Relaxed structures from a DFT study of an N dangling bond (backed by two Si) near the interface of Si4O5N2 on Si(001)

They can include metastable forms and reference structures, such as a clean host or a free molecule. Learned potentials proposed many of the starting structures, and made any amorphous part.

A reaction's end (H8N22O54Si154), relaxed in HSE06:
238
Lattice="11.5491 0 0 0 11.5491 0 -0.5436 -0.5228 28.8671" pbc="T T T"
O 10.919 7.283 0.167
O 3.301 11.317 0.348
O 0.393 11.352 0.328
Si 10.302 11.42 0.523
Si 9.303 3.832 0.575
O 5.147 6.028 0.619
Si 4.941 11.245 0.64
Si 2.196 3.564 0.666
Si 4.573 7.537 0.681
Si 5.178 3.293 0.838
Si 9.478 7.448 1.005
Si 2.274 7.583 1.045
Si 1.845 11.351 1.14
Si 9.569 1.789 1.832
O 5.557 8.073 1.861
Si 1.799 5.521 2.048
Si 9.559 9.576 1.975
Si 5.482 1.459 2.139
Si 5.465 5.238 2.058
Si 1.845 1.83 2.244
Si 9.383 5.514 2.229
Si 5.534 9.662 2.306
Si 1.817 9.422 2.398
Si 7.584 1.719 3.27
Si 11.36 1.859 3.426
Si 7.395 5.599 3.426
Si 11.403 5.555 3.439
Si 7.621 9.649 3.4
Si 3.65 5.561 3.528
Si 11.339 9.453 3.531
Si 3.702 1.723 3.643
Si 3.689 9.565 3.755
Si 7.5 3.645 4.743
Si 7.502 7.606 4.712
Si 7.586 -0.067 4.825
Si 11.357 7.494 4.823
Si 11.366 11.448 4.793
Si 3.704 3.683 4.929
Si 11.381 3.702 4.872
Si 3.7 7.513 4.889
Si 3.644 11.448 5.064
Si 9.408 7.529 6.145
Si 9.48 -0.107 6.2
Si 1.75 3.681 6.246
Si 5.65 3.669 6.226
Si 9.416 3.697 6.171
Si 1.736 7.531 6.197
Si 5.646 7.553 6.193
Si 5.663 11.424 6.228
Si 1.669 11.434 6.263
Si 9.422 5.626 7.547
Si 1.712 9.473 7.541
Si 9.448 9.477 7.514
Si 1.727 1.779 7.62
Si 5.632 1.764 7.601
Si 9.458 1.79 7.578
Si 1.749 5.626 7.586
Si 5.654 5.624 7.559
Si 5.623 9.48 7.557
Si 3.684 1.751 8.925
Si 7.542 1.757 8.95
Si 3.703 5.632 8.92
Si 11.357 5.63 8.93
Si 3.653 9.495 8.873
Si 7.544 9.489 8.914
Si 11.36 9.485 8.907
Si 11.368 1.778 8.964
Si 7.538 5.629 8.955
Si -0.169 -0.163 10.315
Si 3.665 -0.17 10.286
Si 7.531 -0.162 10.325
Si -0.169 3.695 10.297
Si 3.691 3.676 10.261
Si 7.528 3.68 10.279
Si -0.169 7.587 10.273
Si 3.665 7.596 10.254
Si 7.538 7.582 10.283
Si 9.443 3.644 11.618
Si 1.778 3.659 11.635
Si 5.604 3.683 11.628
Si 9.47 7.608 11.629
Si 5.588 7.662 11.608
Si 1.769 -0.172 11.688
Si 5.571 -0.162 11.664
Si 9.463 -0.156 11.685
Si 1.753 7.561 11.653
Si 9.49 5.615 12.839
Si 5.542 5.695 12.84
Si 5.57 1.758 13.015
Si 1.763 5.589 12.959
Si 1.753 1.756 13.057
Si 9.451 1.761 13.055
Si 1.809 9.461 13.08
Si 5.622 9.521 13.112
Si 9.455 9.494 13.077
Si 7.521 5.777 14.03
Si -0.204 5.44 14.246
Si 3.702 5.672 14.303
Si -0.176 1.712 14.438
Si 7.488 1.724 14.378
Si 3.681 1.811 14.433
Si -0.145 9.418 14.399
Si 3.719 9.455 14.525
Si 7.562 9.624 14.515
Si 7.339 3.863 15.274
Si -0.117 7.361 15.529
Si 7.538 7.542 15.582
Si 3.619 3.808 15.738
Si -0.177 -0.234 15.804
Si 3.738 -0.102 15.811
Si -0.255 3.617 15.83
Si 3.746 7.466 15.866
Si 7.624 -0.013 16.055
Si 9.074 3.861 16.74
Si 5.632 4.444 16.783
Si 9.492 7.072 16.771
Si 5.792 6.793 16.942
Si 1.698 6.872 16.922
Si 1.753 0.186 17.018
H 1.735 1.685 17.013
Si 1.714 4.369 17.06
Si 5.578 -0.04 17.31
N 9.297 5.423 17.417
Si 9.686 -0.04 17.471
O 8.301 2.75 17.751
O 1.395 7.83 18.227
O 5.362 10.115 18.207
O 6.045 3.945 18.326
N 5.648 1.345 18.422
N 9.767 7.631 18.406
O 9.474 10.229 18.444
O 10.249 1.111 18.53
O 1.992 3.711 18.547
O 6.297 6.967 18.498
Si 6.904 2.593 18.586
Si 9.702 6.009 18.95
Si 1.855 -0.052 19.354
Si 9.388 8.937 19.411
O 11.131 5.452 19.468
N 3.568 -0.101 19.611
O 3.422 8.67 19.564
Si 4.431 9.943 19.55
Si 1.817 8.371 19.683
Si 4.546 1.323 19.791
N 1.059 1.487 19.939
Si 7.144 7.061 19.88
Si 10.885 1.318 20.027
Si 1.931 3.041 20.026
N 7.804 8.663 20.008
N 1.197 9.989 20.044
O 7.418 2.307 20.083
N 8.49 5.929 20.129
N 3.488 2.519 20.575
O 1.361 7.104 20.678
O 10.38 9.031 20.743
O 7.557 -0.314 20.799
Si 0.448 5.707 20.82
O 5.414 9.703 20.808
O 10.625 -0.007 20.902
O 10.179 2.497 20.893
H 6.145 6.839 20.928
O 1.329 4.299 20.965
Si 7.016 9.735 21.065
Si 7.062 1.179 21.21
Si -0.09 10.19 21.17
N 5.383 1.169 21.335
Si 9.017 5.648 21.736
N 10.752 5.883 22.035
H 2.93 0.497 22.081
Si 3.892 1.602 22.073
O 8.649 4.149 22.211
Si 9.279 2.668 22.252
O 8.034 1.634 22.414
O 8.086 6.684 22.565
O 7.311 9.259 22.597
O 0.545 10.361 22.663
Si 7.221 7.812 23.321
O 5.634 7.43 23.38
O 3.949 2.03 23.645
O 10.17 2.441 23.571
H 1.255 4.744 23.732
Si 10.953 6.17 23.726
O 10.792 7.75 24.091
Si 1.004 10.883 24.155
N 0.849 5.462 24.315
O 2.503 -0.058 24.365
H 6.977 2.055 24.397
H 7.09 4.368 24.386
O 3.229 8.088 24.35
O 9.635 5.546 24.456
O 0.043 0.541 24.614
Si 4.708 7.515 24.704
H 6.409 2.367 24.757
Si 3.576 1.035 24.918
Si 10.489 1.661 24.946
N 7.826 7.763 24.924
N 0.88 9.483 25.126
N 7.105 4.983 25.183
Si 8.382 6.108 25.321
O 4.885 0.244 25.446
O 4.605 6.037 25.398
Si 10.908 8.757 25.363
O 9.786 9.909 25.473
O 9.217 0.915 25.616
Si 2.195 8.496 25.551
N 5.373 8.622 25.84
O 11.014 2.769 25.987
Si 1.342 5.545 25.967
Si 7.053 8.841 26.045
N 7.266 10.563 26.045
O 3.042 1.964 26.13
Si 5.739 5.16 26.19
O 1.805 7.071 26.218
Si 8.898 11.018 26.27
O 2.472 4.47 26.394
Si 5.912 -0.086 26.674
O 10.902 7.913 26.735
O 2.953 9.365 26.669
N 5.099 3.685 26.81
N 8.876 6.178 26.943
Si 3.404 3.296 27.017
N -0.003 5.249 27.008
Si 4.446 9.095 27.192
O 6.448 1.294 27.331
Si -0.402 3.61 27.352
O 6.303 6.039 27.443
Si 10.465 6.512 27.431
O 7.455 8.389 27.558
Si 6.064 2.755 27.949
N 5.09 10.529 27.901
O 9.221 11.023 27.862
Si 7.637 6.808 27.952
O 0.706 2.843 28.229
O 4.366 7.892 28.249
O 9.869 3.585 28.306
O 7.421 3.422 28.51
H 1.218 7.287 28.552
N 3.182 2.996 28.732
